Relaxed surfaces of Mg2GeO4 (P4122)

Miller indices refer to the conventional cell with roughly a = 5.9 Å, c = 8.2 Å. A slab's termination, or an adsorbate's site, needn't be the most stable one. Unless it was free, the lattice is the bulk crystal's, which may come from another functional.

A (001) slab (16 Ge, 32 Mg and 64 O atoms), relaxed in r2SCAN:
112
Lattice="8.3656 0 0 0 8.3656 0 0 0 30.8017" pbc="T T F"
Mg 5.01 7.006 7.775
O 4.958 0.82 7.953
O 5.515 5.127 8.032
O 0.717 5.36 7.988
O 1.434 0.891 8.102
O 3.316 2.888 8.233
Mg 5.273 3.072 8.205
O 7.141 7.127 8.17
Mg 0.971 7.322 8.187
O 3.147 7.327 8.336
Ge 3.174 1.1 8.351
O 7.298 3.337 8.402
Ge 7.346 5.248 8.369
Mg 2.018 4.191 8.994
Mg 6.327 0.164 9.314
O 3.156 0.84 10.177
Mg 1.072 1.067 10.206
Ge 7.339 3.126 10.25
O 7.256 5.114 10.208
O 3.157 5.371 10.233
Ge 3.08 7.218 10.218
O 7.449 1.286 10.299
O 5.455 3.146 10.274
Mg 5.177 5.15 10.284
O 5.079 7.272 10.325
O 1.228 7.381 10.253
O 0.918 3.175 10.389
Mg 4.168 2.098 11.317
Mg 0.009 6.283 11.325
O 3.292 7.287 12.127
O 7.49 3.143 12.163
Mg 7.345 1.048 12.336
O 1.003 1.266 12.315
Ge 1.072 3.123 12.301
O 2.924 3.195 12.332
Mg 3.123 5.207 12.315
O 5.152 5.431 12.321
Ge 5.235 7.289 12.289
O 7.088 7.384 12.299
O 5.227 0.871 12.449
O 1.048 5.074 12.479
Mg 6.276 4.174 13.339
Mg 2.1 8.351 13.324
O 1.04 3.283 14.221
O 5.216 7.458 14.204
Ge 5.24 1.041 14.365
O 7.1 0.967 14.386
O 5.169 2.901 14.352
Mg 3.134 3.13 14.384
Ge 1.059 5.227 14.378
O 2.916 5.157 14.393
O 0.977 7.091 14.35
Mg 7.309 7.304 14.375
O 3.293 1.03 14.518
O 7.469 5.214 14.53
Mg 0.001 2.081 15.4
Mg 4.182 6.263 15.402
O 5.08 1.031 16.271
O 0.89 5.213 16.284
O 1.266 0.975 16.409
Ge 3.124 1.045 16.424
Mg 5.239 3.121 16.427
O 5.448 5.15 16.416
Ge 7.308 5.224 16.437
O 7.38 7.084 16.45
Mg 1.048 7.312 16.418
O 3.206 2.908 16.451
O 7.332 3.275 16.597
O 3.142 7.466 16.581
Mg 2.083 4.168 17.478
Mg 6.272 8.356 17.462
O 3.135 0.891 18.323
O 7.321 5.054 18.353
Mg 1.06 1.024 18.486
O 7.397 1.248 18.481
Ge 7.313 3.106 18.513
O 5.461 3.201 18.503
Mg 5.203 5.231 18.466
O 3.179 5.448 18.487
Ge 3.111 7.306 18.501
O 1.259 7.377 18.47
O 5.058 7.325 18.639
O 0.891 3.104 18.674
Mg 4.174 2.1 19.477
Mg 0.015 6.281 19.484
O 3.265 7.358 20.413
Mg 7.372 0.967 20.517
O 7.47 3.089 20.476
O 2.954 3.198 20.549
O 5.1 5.468 20.503
O 7.094 7.329 20.528
O 5.292 0.932 20.594
O 1.026 1.188 20.568
Ge 1.103 3.035 20.584
O 1.027 5.023 20.624
Mg 3.111 5.25 20.595
Ge 5.21 7.309 20.552
Mg 6.221 4.347 21.487
Mg 2.165 0.008 21.808
Ge 5.202 1.065 22.432
O 5.25 7.519 22.4
O 1.036 3.144 22.466
Ge 1.009 5.283 22.45
O 5.407 2.944 22.632
Mg 3.212 3.139 22.614
O 0.867 7.07 22.569
Mg 7.275 7.255 22.597
O 2.749 5.074 22.699
O 7.033 0.944 22.77
O 3.465 1.177 22.814
O 7.59 5.003 22.849
Mg 7.539 2.824 23.026

A (001) slab (8 Ge, 16 Mg and 32 O atoms), relaxed in r2SCAN with the first 26 atoms held:
56
Lattice="5.9154 0 0 0 5.9154 0 0 0 29.9262" pbc="T T F"
O 3.062 1.589 12.156
Mg 4.435 0 12.311
O 5.715 1.589 12.322
Ge 4.455 2.958 12.311
O 5.715 4.327 12.299
O 3.062 4.326 12.465
Mg 1.477 1.477 13.341
O 4.326 3.062 14.216
Mg 0 4.435 14.371
Ge 2.958 4.455 14.371
O 1.589 5.715 14.359
O 4.327 5.715 14.382
O 1.589 3.062 14.525
Mg 4.439 1.477 15.401
O 2.854 4.326 16.276
Mg 1.48 0 16.431
O 0.201 1.589 16.42
Ge 1.46 2.958 16.431
O 0.201 4.327 16.442
O 2.854 1.589 16.586
Mg 4.439 4.439 17.461
O 1.589 2.854 18.336
O 1.589 0.201 18.503
O 4.327 0.201 18.48
Mg 0 1.48 18.491
Ge 2.958 1.46 18.491
Mg 4.484 2.511 7.756
O 2.88 4.14 7.975
O 0.211 1.476 8.1
O 0.066 4.158 8.13
Ge 1.479 2.895 8.214
Mg 1.47 5.752 8.199
O 2.887 1.454 8.308
Mg 4.367 4.597 9.266
O 1.572 2.792 10.096
O 1.597 0.126 10.233
O 4.345 0.233 10.304
Mg 0.025 1.441 10.296
Ge 2.949 1.43 10.271
O 4.322 2.846 10.295
Mg 1.475 4.393 11.333
O 4.333 2.829 18.586
Mg 1.444 4.456 19.523
O 3.059 1.596 20.385
Ge 4.468 2.951 20.543
O 5.695 4.336 20.496
Mg 4.442 0.021 20.61
O 5.736 1.598 20.551
O 3.068 4.331 20.562
Mg 1.489 1.533 21.721
O 4.3 3.106 22.403
Ge 2.808 4.407 22.408
O 1.534 5.682 22.49
Mg 0.019 4.388 22.621
O 4.235 5.482 22.687
O 1.596 3.163 22.793

A (110) slab (12 Ge, 24 Mg and 48 O atoms), relaxed in r2SCAN:
84
Lattice="8.2408 0 0 0 8.3656 0 0 0 26.8684" pbc="T T F"
O 0.293 0.736 8.033
Mg 0.399 6.978 8
O 2.003 2.749 8.11
O 4.152 5.49 8.098
O 6.067 7.229 8.08
O 3.963 0.743 8.197
Mg 0.03 3.003 8.234
O 2.262 7.408 8.23
O 8.225 5.109 8.34
Mg 6.11 5.17 8.25
Ge 2.105 0.986 8.403
O 6.282 3.182 8.442
Ge 4.231 7.258 8.391
Mg 3.089 4.13 9.047
Mg 7.003 0.175 9.185
O 2.108 0.929 10.217
Ge 6.173 3.138 10.249
O 0.025 7.087 10.162
O 4.172 7.373 10.208
Mg 4.148 1.068 10.327
O 8.129 3.264 10.319
O 6.369 5.077 10.322
Ge 0.025 5.177 10.25
O 6.167 1.298 10.435
O 4.264 3.169 10.425
O 1.924 5.187 10.405
Mg 2.136 7.264 10.353
Mg 1.045 2.081 11.385
Mg 5.197 6.233 11.398
O 6.026 3.176 12.237
O 0.16 5.245 12.203
O 2.056 7.082 12.335
Mg 8.232 7.328 12.331
Mg 6.187 1.074 12.421
O 4.122 1.288 12.357
Ge 4.135 3.147 12.394
O 2.221 3.295 12.387
O 3.966 5.083 12.404
Ge 2.069 5.224 12.396
O 0.012 0.966 12.606
O 6.182 7.397 12.61
Mg 7.225 4.194 13.437
Mg 3.105 8.354 13.431
O 4.132 3.217 14.262
O 2.062 5.152 14.258
Mg 2.066 3.108 14.448
O 6.342 0.888 14.482
Ge 0.015 1.035 14.474
O 0.001 2.895 14.512
Mg 4.112 5.221 14.538
O 6.176 5.466 14.533
Ge 6.19 7.324 14.472
O 8.086 7.465 14.464
O 1.906 1.007 14.631
O 4.281 7.303 14.665
Mg 5.165 2.102 15.484
Mg 1.076 6.315 15.47
O 0.144 1.013 16.443
O 2.047 2.885 16.434
O 4.009 0.919 16.55
Mg 0.028 3.115 16.541
Mg 6.256 5.284 16.515
O 6.044 7.362 16.463
O 2.249 7.472 16.547
Ge 2.053 1.045 16.62
Ge 4.145 7.371 16.618
O 6.228 3.253 16.652
O 0.051 5.176 16.66
O 4.145 5.462 16.707
Mg 2.882 4.007 17.683
Mg 7.209 0.053 17.821
O 2.161 1.001 18.426
Ge 6.225 3.196 18.465
Ge 0.111 5.29 18.477
O 4.105 7.439 18.529
Mg 4.15 1.179 18.634
O 6.383 5.14 18.639
Mg 1.99 7.379 18.618
O 8.083 3.44 18.671
O 6.123 1.434 18.759
O 4.413 3.447 18.836
O 1.946 5.319 18.788
O 0.031 7.058 18.771
Mg 4.52 5.57 18.869

A (210) slab (16 Ge, 32 Mg and 64 O atoms), relaxed in r2SCAN:
112
Lattice="8.2408 0 0 0 13.2272 0 0 0 24.8998" pbc="T T F"
O 4.079 0.907 7.229
Mg 6.067 0.883 7.348
O 8.015 0.753 7.352
O 2.341 10.48 7.457
O 5.893 2.832 7.674
Mg 4.006 9.662 7.841
Mg 2.931 12.384 7.795
Mg 8.236 2.638 7.942
O 2.118 2.865 7.919
O 6.021 9.678 7.884
Ge 4.054 2.542 8.023
O 0.154 4.622 8.278
O 3.954 4.394 8.44
Mg 6.123 4.604 8.615
O 7.999 11.442 8.585
Ge 2.008 4.59 8.689
Ge 6.225 11.209 8.794
O 4.372 11.428 8.796
O 2.046 6.356 8.914
Mg 1.099 10.039 8.897
Ge 8.228 0.032 9.038
Mg 0.067 6.526 9.137
O 6.273 13.086 9.091
O 6.254 6.51 9.273
O 1.866 13.163 9.256
Mg 6.155 8.52 9.603
O 0.019 1.757 9.744
O 4.039 8.877 9.708
O 4.038 2.081 9.769
O 0.055 8.455 9.828
Mg 2.026 1.936 9.902
O 2.045 3.962 10.386
Mg 3.071 7.271 10.35
Mg 5.087 0.608 10.506
Ge 4.045 10.579 10.533
O 6.007 10.552 10.482
O 2.159 10.721 10.515
Mg 4.061 3.996 10.579
O 6.082 4.228 10.584
O 0.099 12.628 10.978
Ge 6.139 5.983 11.119
O 8.084 6.103 11.158
O 3.895 12.409 11.171
Ge 1.975 12.547 11.165
O 4.239 5.969 11.296
O 6.322 7.811 11.623
O 2.005 1.105 11.698
Mg 8.146 1.351 11.715
Ge 0.011 7.948 11.662
Mg 7.24 11.253 11.848
Mg 0.984 4.659 11.877
O 1.895 7.836 11.886
O 6.083 1.353 12.002
O 4.048 10.012 12.274
Mg 6.147 3.342 12.42
O 8.226 9.647 12.365
O 4.105 3.58 12.535
Mg 2.026 9.885 12.48
O 8.168 3.215 12.626
O 1.962 11.874 12.898
O 6.016 5.391 13.014
Mg 5.105 8.568 13.022
Mg 3.12 1.974 13.052
Ge 4.131 5.279 13.238
Mg 4.025 11.876 13.185
O 6.126 12.123 13.202
O 2.201 5.417 13.276
O 0.119 7.258 13.604
Ge 6.096 0.68 13.735
O 8.015 0.818 13.729
O 3.964 7.125 13.741
Ge 2.019 7.244 13.78
O 4.219 0.599 13.921
O 1.962 8.999 14.316
Mg 8.181 9.231 14.32
O 6.279 2.506 14.385
Ge 8.166 2.648 14.367
O 1.887 2.675 14.418
Mg 0.967 12.619 14.394
Mg 7.191 5.957 14.549
O 6.166 9.265 14.514
Mg 6.146 11.291 14.998
O 4.175 4.772 15.072
O 8.158 11.146 15.131
O 8.16 4.35 15.191
O 4.139 11.47 15.155
Mg 2.034 4.707 15.297
O 5.987 0.064 15.643
O 2.134 6.717 15.627
O 2.152 0.141 15.809
Mg 4.187 6.701 15.763
Ge 4.107 13.195 15.862
Mg 5.219 3.188 16.003
O 6.166 6.871 15.986
O 0.251 1.799 16.104
Ge 2.105 2.018 16.106
Ge 6.128 8.637 16.21
O 3.878 1.785 16.315
Mg 2.003 8.623 16.285
O 8.075 8.833 16.46
O 4.275 8.605 16.622
Ge 8.174 10.685 16.877
O 1.9 3.549 17.016
O 6.238 10.363 16.981
Mg 4.116 10.589 16.957
Mg 7.052 0.843 17.105
Mg 8.127 3.566 17.059
O 1.772 10.395 17.225
O 6.461 2.747 17.443
O 3.894 12.474 17.548
Mg 1.947 12.344 17.552
O 8.199 12.32 17.671

A (103) slab (20 Ge, 40 Mg and 80 O atoms), relaxed in r2SCAN with the first 49 atoms held:
140
Lattice="5.9154 0 0 0 19.5662 0 0 0 26.6867" pbc="T T F"
O 1.589 8.916 11.09
O 2.854 13.813 11.087
O 3.062 3.83 11.18
Ge 4.455 2.524 11.616
Mg 1.48 12.307 11.616
O 3.062 1.217 12.052
O 2.854 10.8 12.145
O 1.589 15.697 12.143
O 5.715 1.287 12.203
O 1.589 5.887 12.313
O 4.327 5.897 12.334
O 0.201 10.871 12.296
O 4.326 15.828 12.423
Mg 1.477 17.634 12.55
Mg 4.439 7.847 12.552
Mg 0 4.732 12.863
Ge 2.958 4.75 12.854
Ge 1.46 9.624 12.862
Mg 0 14.517 12.862
Ge 2.958 14.499 12.87
Mg 4.435 19.407 12.862
Mg 1.477 1.614 13.174
Mg 4.439 11.401 13.173
O 4.326 3.421 13.301
O 0.201 8.378 13.428
O 1.589 13.361 13.411
O 4.327 13.352 13.39
O 5.715 17.961 13.521
O 1.589 3.551 13.581
O 2.854 8.448 13.579
O 3.062 18.031 13.672
Mg 1.48 6.942 14.108
Ge 4.455 16.725 14.108
O 3.062 15.419 14.544
O 2.854 5.435 14.637
O 1.589 10.332 14.634
O 5.715 15.488 14.695
O 1.589 0.522 14.805
O 4.327 0.532 14.825
O 0.201 5.505 14.787
O 4.326 10.463 14.915
Mg 4.439 2.482 15.043
Mg 1.477 12.269 15.041
Ge 2.958 18.951 15.346
Ge 1.46 4.259 15.354
Ge 2.958 9.134 15.361
Mg 0 9.152 15.353
Mg 4.435 14.042 15.354
Mg 0 18.933 15.354
O 2.924 1.256 7.139
O 0.663 10.824 7.097
O 1.581 6.897 7.241
O 0.078 2.128 7.296
O 1.746 16.376 7.29
O 4.542 16.826 7.384
O 4.298 6.98 7.524
Mg 4.405 18.83 7.546
Mg 1.431 8.897 7.551
Ge 1.331 1.102 7.85
Mg 0.069 15.457 7.828
Mg -0.001 5.732 7.859
Mg 4.846 10.42 7.882
Ge 3.24 15.754 7.921
Mg 4.243 2.529 7.986
Ge 2.833 5.838 8.016
O 4.243 14.285 8.097
Mg 1.389 12.186 8.198
O 4.194 4.539 8.265
O 0.323 19.181 8.279
O 1.548 4.655 8.505
O 3.143 9.293 8.596
O 5.791 8.964 8.733
O 1.318 14.045 8.659
O 3.04 18.843 8.853
Mg 1.48 17.678 9.031
Ge 4.468 7.817 9.159
O 1.618 1.503 9.655
O 3.065 6.639 9.704
O 4.402 11.328 9.702
O 2.855 16.087 9.703
O 5.665 6.576 9.818
O 0.212 16.225 9.784
O 4.33 1.621 9.922
O 1.633 11.261 9.885
Mg 4.426 13.347 9.894
Mg 1.45 3.451 10.008
Mg 4.411 5.135 10.321
Ge 3.006 10.132 10.295
Ge 1.412 14.91 10.297
Ge 2.999 0.231 10.364
Mg 0.026 0.334 10.352
Mg 0.028 10.079 10.401
Mg 4.445 16.821 10.632
Mg 1.425 6.975 10.679
O 4.3 8.854 10.844
O 0.135 13.734 11.016
O 1.566 18.748 10.973
O 4.407 18.715 11.031
O 5.715 3.758 11.056
Mg 4.436 6.039 15.551
Mg 1.471 15.801 15.592
O 0.205 2.984 15.91
O 4.337 8.017 15.913
O 4.303 17.619 15.856
O 1.573 8.042 15.958
O 2.858 3.1 16.092
O 5.728 12.612 16.075
O 3.043 12.732 16.135
O 1.552 17.712 16.077
Mg 1.517 1.633 16.635
Ge 4.468 11.337 16.621
O 3.078 10.113 17.082
O 2.834 0.054 17.17
O 1.574 4.999 17.159
O 4.428 5.134 17.295
O 5.716 10.117 17.275
O 0.231 0.118 17.379
O 1.552 14.756 17.458
Mg 1.327 6.904 17.607
O 4.237 14.765 17.71
Mg 4.356 16.818 17.672
Mg 0.003 3.732 17.78
Mg 4.401 8.655 17.83
Ge 2.928 13.446 17.802
Ge 1.451 18.406 17.762
Mg 5.89 13.474 17.883
Mg 4.444 0.822 17.981
Ge 2.939 3.717 17.984
Mg 1.484 10.698 18.002
O 4.371 2.65 18.31
O 4.301 12.258 18.273
O 1.571 2.666 18.403
O 2.942 7.52 18.543
O 0.158 17.274 18.497
O 1.605 12.532 18.646
Ge 4.075 6.179 18.713
O 5.549 7.192 18.681
O 2.755 17.474 18.671
Mg 1.533 16.044 18.873
O 3.231 4.86 19.493

A (110) slab (24 Ge, 48 Mg and 96 O atoms), relaxed in r2SCAN with the first 60 atoms held:
168
Lattice="8.3656 0 0 0 16.4817 0 0 0 26.8684" pbc="T T F"
Mg 6.277 3.09 11.343
Mg 2.088 7.211 11.343
Mg 6.277 11.331 11.343
Mg 2.088 15.452 11.343
O 3.142 2.215 12.237
O 5.224 8.086 12.237
O 3.142 10.456 12.237
O 5.224 16.327 12.237
O 1.265 4.132 12.324
O 7.1 6.169 12.324
O 1.265 12.373 12.324
O 7.1 14.41 12.324
Mg 7.319 0 12.389
Mg 1.046 2.06 12.389
Ge 3.124 4.12 12.402
O 5.077 4.275 12.384
O 3.289 6.026 12.384
Ge 5.242 6.181 12.402
Mg 7.319 8.241 12.389
Mg 1.046 10.301 12.389
Ge 3.124 12.361 12.402
O 5.077 12.516 12.384
O 3.289 14.267 12.384
Ge 5.242 14.421 12.402
O 7.384 2.072 12.608
O 0.982 8.229 12.608
O 7.384 10.312 12.608
O 0.982 16.47 12.608
Mg 4.183 1.03 13.437
Mg 0 5.151 13.431
Mg 4.183 9.271 13.437
Mg 0 13.391 13.431
O 3.201 4.109 14.26
O 5.164 6.192 14.26
O 3.201 12.35 14.26
O 5.164 14.433 14.26
Ge 1.059 0 14.467
O 2.917 0.011 14.544
O 7.472 0.155 14.484
O 0.894 1.906 14.484
O 5.448 2.049 14.544
Ge 7.307 2.06 14.467
Mg 5.229 4.12 14.479
Mg 3.136 6.181 14.479
Ge 1.059 8.241 14.467
O 2.917 8.252 14.544
O 7.472 8.396 14.484
O 0.894 10.146 14.484
O 5.448 10.29 14.544
Ge 7.307 10.301 14.467
Mg 5.229 12.361 14.479
Mg 3.136 14.421 14.479
O 7.324 3.966 14.632
O 1.041 6.335 14.632
O 7.324 12.207 14.632
O 1.041 14.576 14.632
Mg 2.095 3.09 15.526
Mg 6.271 7.211 15.526
Mg 2.095 11.331 15.526
Mg 6.271 15.452 15.526
O 7.369 2.173 8.029
O 0.997 8.128 8.029
O 7.369 10.414 8.029
O 0.997 16.369 8.029
O 5.561 4.104 8.066
O 2.804 6.197 8.066
O 5.561 12.345 8.066
O 2.804 14.437 8.066
Mg 5.209 2.139 8.243
O 0.773 4.165 8.172
O 7.593 6.136 8.172
Mg 3.156 8.162 8.243
Mg 5.21 10.38 8.243
O 0.773 12.406 8.172
O 7.593 14.377 8.172
Mg 3.156 16.403 8.243
Mg 7.3 0.054 8.326
Mg 1.066 2.007 8.326
Mg 7.3 8.294 8.326
Mg 1.066 10.247 8.326
O 5.225 0.088 8.379
O 3.141 1.972 8.379
Ge 7.314 4.024 8.375
Ge 1.052 6.277 8.375
O 5.225 8.329 8.379
O 3.141 10.213 8.379
Ge 7.314 12.265 8.375
Ge 1.052 14.518 8.375
Mg 4.183 5.151 9.071
Mg 4.183 13.391 9.071
O 7.383 4.152 10.17
O 0.982 6.149 10.17
O 7.383 12.393 10.17
O 0.982 14.389 10.17
O 3.304 0.133 10.302
O 5.061 1.927 10.302
O 1.316 2.11 10.317
Ge 3.149 2.076 10.285
Mg 1.077 4.135 10.334
Mg 7.288 6.166 10.334
Ge 5.217 8.225 10.285
O 7.05 8.191 10.317
O 3.304 8.374 10.302
O 5.061 10.168 10.302
Ge 3.149 10.317 10.285
O 1.316 10.351 10.317
Mg 1.077 12.376 10.334
Mg 7.288 14.406 10.334
O 7.05 16.431 10.317
Ge 5.217 16.466 10.285
O 3.185 3.987 10.41
O 5.18 6.314 10.41
O 3.185 12.228 10.41
O 5.18 14.555 10.41
O 7.275 2.265 16.47
O 5.421 4.177 16.549
O 2.945 6.124 16.549
O 1.091 8.036 16.47
O 7.275 10.506 16.47
O 5.421 12.418 16.549
O 2.945 14.364 16.549
O 1.091 16.277 16.47
Mg 5.206 2.106 16.553
Ge 7.287 4.141 16.571
O 0.907 4.281 16.554
O 7.459 6.02 16.554
Ge 1.079 6.16 16.571
Mg 3.16 8.195 16.553
Mg 5.206 10.347 16.553
Ge 7.287 12.382 16.571
O 0.907 12.522 16.554
O 7.459 14.261 16.554
Ge 1.079 14.401 16.571
Mg 3.16 16.435 16.553
O 5.162 0.015 16.701
O 3.204 2.045 16.701
O 5.162 8.256 16.701
O 3.204 10.286 16.701
Mg 4.183 5.151 17.818
Mg 4.183 13.391 17.818
Ge 2.936 2.077 18.478
Mg 7.384 2.068 18.522
O 7.446 4.094 18.469
O 0.92 6.207 18.469
Mg 0.982 8.233 18.522
Ge 5.43 8.224 18.478
Ge 2.935 10.318 18.478
Mg 7.384 10.309 18.523
O 7.446 12.334 18.469
O 0.92 14.448 18.469
Mg 0.982 16.474 18.523
Ge 5.43 16.465 18.478
Mg 1.116 4.163 18.613
Mg 7.25 6.138 18.613
Mg 1.116 12.404 18.613
Mg 7.25 14.379 18.613
O 3.086 0.306 18.694
O 5.28 1.755 18.694
O 3.086 8.546 18.694
O 5.28 9.995 18.694
O 7.269 0.014 18.783
O 1.097 2.047 18.783
O 7.269 8.254 18.783
O 1.097 10.287 18.783
O 3.089 3.795 18.853
O 5.276 6.506 18.853
O 3.089 12.036 18.853
O 5.276 14.747 18.853
